Relaxed structures: P63mc ZnO(0001)A on P63/mmc GaS(0001)

4 cells of ZnO(0001)A on 3 of GaS(0001), with [2-1-10] along [1-100]; the film is strained by −4.1% and −4.1% in the plane and +4.0% along its normal. The learned potential PET-MAD placed the film on the substrate, for up to three pairs of terminations. DFT then relaxed up to 6 Å on each side of the interface, with the rest of the substrate held and the rest of the film rigid, and the same atoms of each slab alone.

The interface (18 Ga, 36 O, 18 S and 36 Zn atoms), relaxed in r2SCAN+rVV10:
108
Lattice="0 6.198 0 -5.3676 -3.099 0 0 0 60.48" pbc="T T F"
S -1.789 -1.03 7.758
S -3.578 2.069 7.758
S 0 2.069 7.758
Ga -3.579 -2.063 8.838
Ga -1.789 1.036 8.838
Ga 0 4.135 8.838
Ga -5.366 1.032 11.284
Ga -1.787 1.032 11.284
Ga -3.576 4.131 11.284
S -1.789 -1.033 12.36
S -3.578 2.066 12.36
S 0 2.066 12.36
S -3.578 -2.066 15.512
S -1.789 1.033 15.512
S 0 4.132 15.512
Ga -1.789 -1.033 16.585
Ga -3.578 2.066 16.585
Ga 0 2.066 16.585
Ga -1.789 -1.033 19.022
Ga -3.578 2.066 19.022
Ga 0 2.066 19.022
S -3.578 -2.066 20.096
S -1.789 1.033 20.096
S 0 4.132 20.096
S -1.789 -1.033 23.247
S -3.578 2.066 23.247
S 0 2.066 23.247
Ga -1.79 1.033 24.211
Ga -3.578 4.131 24.209
Ga -0.001 4.131 24.551
Ga -1.793 1.023 26.584
Ga -3.579 4.121 26.576
Ga -0.003 4.122 27.301
S -5.365 -1.326 27.768
S -2.038 -0.905 27.773
S -3.34 2.2 27.774
O -0.007 4.111 29.244
Zn -4.561 -0.479 30.324
Zn -4.497 2.454 30.331
Zn -1.699 4.139 30.329
Zn -1.797 1 30.811
O -3.585 4.104 30.896
O -3.598 0.969 31.272
O -0.926 2.578 31.269
O -0.867 5.658 31.276
Zn -3.588 4.097 32.948
Zn -3.609 0.99 33.213
Zn -0.9 2.568 33.211
Zn -0.888 5.631 33.216
O -4.46 -0.607 33.872
O -1.799 0.999 33.902
O -4.446 2.595 33.873
O -1.858 4.103 33.872
Zn -4.484 -0.555 35.834
Zn -1.8 0.995 35.834
Zn -4.484 2.544 35.834
Zn -1.8 4.094 35.834
O -3.589 0.995 36.596
O -0.905 2.544 36.596
O -3.589 4.093 36.596
O -0.905 5.643 36.596
Zn -3.589 0.995 38.539
Zn -0.905 2.544 38.539
Zn -3.589 4.094 38.539
Zn -0.905 5.643 38.539
O -4.483 -0.555 39.301
O -1.799 0.994 39.301
O -4.483 2.544 39.301
O -1.799 4.093 39.301
Zn -4.484 -0.555 41.244
Zn -1.8 0.995 41.244
Zn -4.484 2.544 41.244
Zn -1.8 4.094 41.244
O -3.589 0.995 42.006
O -0.905 2.544 42.006
O -3.589 4.093 42.006
O -0.905 5.643 42.006
Zn -3.589 0.995 43.949
Zn -0.905 2.544 43.949
Zn -3.589 4.094 43.949
Zn -0.905 5.643 43.949
O -4.483 -0.555 44.711
O -1.799 0.994 44.711
O -4.483 2.544 44.711
O -1.799 4.093 44.711
Zn -4.484 -0.555 46.654
Zn -1.8 0.995 46.654
Zn -4.484 2.544 46.654
Zn -1.8 4.094 46.654
O -3.589 0.995 47.416
O -0.905 2.544 47.416
O -3.589 4.093 47.416
O -0.905 5.643 47.416
Zn -3.598 0.986 49.364
Zn -0.896 2.543 49.365
Zn -3.595 4.104 49.364
Zn -0.909 5.64 49.354
O -4.484 -0.555 50.078
O -1.795 0.981 50.124
O -4.5 2.546 50.123
O -1.794 4.104 50.129
Zn -4.484 -0.553 52.102
Zn -1.913 1.176 52.056
Zn -4.273 2.549 52.057
Zn -1.906 3.906 52.065
O -3.603 -2.077 52.742
O -3.609 0.974 52.743
O -0.878 2.537 52.738

The strained slab of P63mc ZnO(0001)A alone (36 O and 36 Zn atoms), relaxed in r2SCAN+rVV10:
72
Lattice="0 6.198 0 -5.3676 -3.099 0 0 0 38.4" pbc="T T F"
O -0.014 4.085 7.418
Zn -4.564 -0.432 8.501
Zn -4.564 2.404 8.501
Zn -1.651 4.085 8.501
O -3.593 4.085 8.993
Zn -1.804 0.986 9.193
O -3.617 0.986 9.531
O -0.898 2.555 9.53
O -0.898 5.614 9.53
Zn -3.592 4.084 11.109
Zn -3.626 0.985 11.466
Zn -0.892 2.563 11.465
Zn -0.892 5.604 11.465
O -4.447 -0.635 12.102
O -1.804 0.985 12.138
O -4.447 2.605 12.102
O -1.884 4.084 12.102
Zn -4.487 -0.566 14.063
Zn -1.803 0.983 14.063
Zn -4.487 2.533 14.063
Zn -1.803 4.082 14.063
O -3.593 0.983 14.825
O -0.909 2.533 14.825
O -3.593 4.082 14.825
O -0.909 5.632 14.825
Zn -3.592 0.983 16.768
Zn -0.908 2.533 16.768
Zn -3.592 4.082 16.768
Zn -0.908 5.632 16.768
O -4.486 -0.567 17.529
O -1.802 0.983 17.529
O -4.486 2.532 17.529
O -1.802 4.082 17.529
Zn -4.487 -0.566 19.473
Zn -1.803 0.983 19.473
Zn -4.487 2.533 19.473
Zn -1.803 4.082 19.473
O -3.593 0.983 20.235
O -0.909 2.533 20.235
O -3.593 4.082 20.235
O -0.909 5.632 20.235
Zn -3.592 0.983 22.178
Zn -0.908 2.533 22.178
Zn -3.592 4.082 22.178
Zn -0.908 5.632 22.178
O -4.486 -0.567 22.939
O -1.802 0.983 22.939
O -4.486 2.532 22.939
O -1.802 4.082 22.939
Zn -4.487 -0.566 24.883
Zn -1.803 0.983 24.883
Zn -4.487 2.533 24.883
Zn -1.803 4.082 24.883
O -3.593 0.983 25.645
O -0.909 2.533 25.645
O -3.593 4.082 25.645
O -0.909 5.632 25.645
Zn -3.601 0.974 27.592
Zn -0.899 2.531 27.594
Zn -3.598 4.092 27.593
Zn -0.912 5.629 27.583
O -4.487 -0.566 28.306
O -1.799 0.97 28.352
O -4.503 2.535 28.352
O -1.797 4.092 28.358
Zn -4.488 -0.564 30.331
Zn -1.917 1.165 30.285
Zn -4.277 2.538 30.286
Zn -1.91 3.895 30.294
O -3.613 0.963 30.972
O -0.882 2.526 30.967
O -3.606 4.109 30.971

The interface (18 Ga, 36 O, 18 S and 36 Zn atoms), relaxed in r2SCAN+rVV10:
108
Lattice="0 6.198 0 -5.3676 -3.099 0 0 0 60.48" pbc="T T F"
S -1.789 -1.03 7.42
S -3.578 2.069 7.42
S 0 2.069 7.42
Ga -3.579 -2.063 8.501
Ga -1.789 1.036 8.501
Ga 0 4.135 8.501
Ga -5.366 1.032 10.946
Ga -1.787 1.032 10.946
Ga -3.576 4.131 10.946
S -1.789 -1.033 12.023
S -3.578 2.066 12.023
S 0 2.066 12.023
S -3.578 -2.066 15.174
S -1.789 1.033 15.174
S 0 4.132 15.174
Ga -1.789 -1.033 16.247
Ga -3.578 2.066 16.247
Ga 0 2.066 16.247
Ga -1.789 -1.033 18.684
Ga -3.578 2.066 18.684
Ga 0 2.066 18.684
S -3.578 -2.066 19.758
S -1.789 1.033 19.758
S 0 4.132 19.758
S -1.789 -1.033 22.909
S -3.578 2.066 22.909
S 0 2.066 22.909
Ga -3.578 -2.066 23.992
Ga -1.789 1.033 23.972
Ga 0 4.132 23.963
Ga -5.358 1.034 26.383
Ga -1.78 1.029 26.402
Ga -3.564 4.13 26.444
S -5.367 -1.018 27.481
S -3.574 2.045 27.487
S -1.755 5.164 27.49
Zn -3.479 1.5 30.142
Zn -0.395 2.34 30.137
Zn -1.2 5.45 30.149
O -5.249 -2.481 30.5
O -2.943 -0.319 30.51
O -5.27 1.028 30.496
O -2.234 2.795 30.5
Zn -5.221 -2.193 32.424
Zn -2.697 -0.481 32.433
Zn -2.481 2.67 32.425
Zn -5.258 1.03 32.524
O -3.457 1.143 33.208
O -0.696 2.512 33.205
O -3.466 4.13 33.229
O -0.884 5.637 33.206
Zn -3.463 1.031 35.156
Zn -0.78 2.581 35.156
Zn -3.463 4.13 35.156
Zn -0.78 5.679 35.156
O -5.253 -2.068 35.918
O -2.569 -0.519 35.918
O -5.253 1.031 35.918
O -2.569 2.58 35.918
Zn -5.253 -2.068 37.861
Zn -2.569 -0.519 37.861
Zn -5.253 1.031 37.861
Zn -2.569 2.58 37.861
O -3.463 1.03 38.622
O -0.779 2.58 38.622
O -3.463 4.129 38.622
O -0.779 5.679 38.622
Zn -3.463 1.031 40.566
Zn -0.78 2.581 40.566
Zn -3.463 4.13 40.566
Zn -0.78 5.679 40.566
O -5.253 -2.068 41.328
O -2.569 -0.519 41.328
O -5.253 1.031 41.328
O -2.569 2.58 41.328
Zn -5.253 -2.068 43.271
Zn -2.569 -0.519 43.271
Zn -5.253 1.031 43.271
Zn -2.569 2.58 43.271
O -3.463 1.03 44.032
O -0.779 2.58 44.032
O -3.463 4.129 44.032
O -0.779 5.679 44.032
Zn -3.463 1.031 45.975
Zn -0.78 2.581 45.975
Zn -3.463 4.13 45.975
Zn -0.78 5.679 45.975
O -5.253 -2.068 46.737
O -2.569 -0.519 46.737
O -5.253 1.031 46.737
O -2.569 2.58 46.737
Zn -5.198 -2.069 48.698
Zn -2.599 -0.567 48.699
Zn -5.255 1.03 48.651
Zn -2.599 2.627 48.699
O -3.461 1.03 49.365
O -0.783 2.576 49.362
O -0.783 5.683 49.362
O -3.464 4.129 49.619
Zn -3.572 1.033 51.29
Zn -0.73 2.673 51.287
Zn -0.731 5.589 51.287
Zn -3.466 4.13 51.716
O -5.257 1.032 52.09
O -5.354 -2.067 52.172
O -2.523 -0.431 52.172
O -2.521 2.495 52.172
Zn -1.675 1.031 53.08

The strained slab of P63mc ZnO(0001)A alone (36 O and 36 Zn atoms), relaxed in r2SCAN+rVV10:
72
Lattice="0 6.198 0 -5.3676 -3.099 0 0 0 36" pbc="T T F"
Zn -3.43 0.563 6.553
Zn -1.155 2.802 6.553
Zn -0.353 5.915 6.554
O -5.225 1.029 6.824
O -5.205 -1.668 6.866
O -2.199 -0.736 6.866
O -2.896 2.388 6.865
Zn -5.188 -1.947 8.804
Zn -2.45 -0.613 8.803
Zn -2.664 2.546 8.803
Zn -5.224 1.029 8.899
O -3.422 0.921 9.568
O -0.849 2.621 9.568
O -3.433 4.127 9.597
O -0.664 5.741 9.568
Zn -3.434 1.027 11.528
Zn -0.75 2.577 11.528
Zn -3.434 4.126 11.528
Zn -0.75 5.676 11.528
O -5.224 -2.072 12.29
O -2.54 -0.523 12.29
O -5.224 1.027 12.29
O -2.54 2.576 12.29
Zn -5.223 -2.072 14.234
Zn -2.54 -0.522 14.234
Zn -5.223 1.027 14.234
Zn -2.54 2.576 14.234
O -3.433 1.026 14.995
O -0.75 2.576 14.995
O -3.433 4.125 14.995
O -0.75 5.675 14.995
Zn -3.434 1.027 16.938
Zn -0.75 2.577 16.938
Zn -3.434 4.126 16.938
Zn -0.75 5.676 16.938
O -5.224 -2.072 17.7
O -2.54 -0.523 17.7
O -5.224 1.027 17.7
O -2.54 2.576 17.7
Zn -5.223 -2.072 19.644
Zn -2.54 -0.522 19.644
Zn -5.223 1.027 19.644
Zn -2.54 2.576 19.644
O -3.433 1.026 20.405
O -0.75 2.576 20.405
O -3.433 4.125 20.405
O -0.75 5.675 20.405
Zn -3.434 1.027 22.348
Zn -0.75 2.577 22.348
Zn -3.434 4.126 22.348
Zn -0.75 5.676 22.348
O -5.224 -2.072 23.11
O -2.54 -0.523 23.11
O -5.224 1.027 23.11
O -2.54 2.576 23.11
Zn -5.226 1.026 25.023
Zn -5.169 -2.073 25.071
Zn -2.57 -0.571 25.071
Zn -2.57 2.622 25.071
O -3.432 1.026 25.737
O -0.754 2.572 25.735
O -0.754 5.679 25.735
O -3.435 4.125 25.991
Zn -3.543 1.029 27.663
Zn -0.7 2.669 27.66
Zn -0.702 5.585 27.66
Zn -3.436 4.126 28.089
O -5.325 -2.071 28.544
O -2.494 -0.435 28.544
O -5.227 1.028 28.462
O -2.492 2.491 28.545
Zn -1.645 1.027 29.453
